Relaxed structures: Fm-3m Pt(100) on P43212 ZnP2(001)

13 cells of Pt(100) on 4 of ZnP2(001), with [05-1] along [100]; the film is strained by +0.4% and +0.4% in the plane and −0.6% along its normal. The learned potential PET-MAD placed the film on the substrate, for up to three pairs of terminations. DFT then relaxed up to 6 Å on each side of the interface, with the rest of the substrate held and the rest of the film rigid, and the same atoms of each slab alone.

The strained slab of Fm-3m Pt(100) alone (Pt78), relaxed in r2SCAN+rVV10:
78
Lattice="10.0732 0 0 0 10.0732 0 0 0 23.04" pbc="T T F"
Pt 7.499 0.364 6.72
Pt 3.624 1.139 6.72
Pt 9.823 1.914 6.72
Pt 5.949 2.689 6.72
Pt 2.075 3.464 6.72
Pt 8.274 4.239 6.72
Pt 4.399 5.013 6.72
Pt 0.525 5.788 6.72
Pt 6.723 6.563 6.72
Pt 2.85 7.338 6.721
Pt 9.048 8.113 6.721
Pt 5.174 8.887 6.72
Pt 1.3 9.662 6.72
Pt 5.561 0.751 8.616
Pt 1.687 1.526 8.617
Pt 7.886 2.301 8.616
Pt 4.011 3.076 8.617
Pt 0.138 3.851 8.617
Pt 6.336 4.626 8.616
Pt 2.462 5.401 8.617
Pt 8.661 6.176 8.617
Pt 4.787 6.95 8.617
Pt 0.912 7.725 8.617
Pt 7.111 8.5 8.617
Pt 3.237 9.275 8.617
Pt 9.436 10.05 8.617
Pt 7.499 0.364 10.551
Pt 3.624 1.139 10.551
Pt 9.823 1.914 10.551
Pt 5.949 2.688 10.551
Pt 2.074 3.463 10.551
Pt 8.273 4.238 10.551
Pt 4.399 5.013 10.551
Pt 0.525 5.788 10.551
Pt 6.724 6.563 10.551
Pt 2.849 7.338 10.551
Pt 9.048 8.113 10.551
Pt 5.174 8.887 10.551
Pt 1.3 9.662 10.551
Pt 5.562 0.751 12.492
Pt 1.688 1.526 12.492
Pt 7.886 2.301 12.492
Pt 4.012 3.076 12.492
Pt 0.138 3.851 12.492
Pt 6.337 4.626 12.492
Pt 2.462 5.401 12.492
Pt 8.661 6.176 12.492
Pt 4.787 6.95 12.492
Pt 0.913 7.725 12.492
Pt 7.112 8.5 12.492
Pt 3.237 9.275 12.492
Pt 9.436 10.05 12.492
Pt 7.5 0.364 14.44
Pt 3.626 1.139 14.44
Pt 9.825 1.914 14.44
Pt 5.95 2.689 14.44
Pt 2.076 3.464 14.44
Pt 8.275 4.239 14.44
Pt 4.401 5.013 14.44
Pt 0.526 5.788 14.44
Pt 6.725 6.563 14.44
Pt 2.851 7.338 14.44
Pt 9.05 8.113 14.44
Pt 5.176 8.888 14.44
Pt 1.301 9.662 14.44
Pt 5.563 0.75 16.34
Pt 1.689 1.525 16.34
Pt 7.888 2.3 16.34
Pt 4.013 3.075 16.34
Pt 0.139 3.85 16.34
Pt 6.338 4.625 16.34
Pt 2.464 5.399 16.34
Pt 8.663 6.174 16.34
Pt 4.788 6.949 16.34
Pt 0.914 7.724 16.34
Pt 7.113 8.499 16.34
Pt 3.239 9.274 16.34
Pt 9.438 10.049 16.34
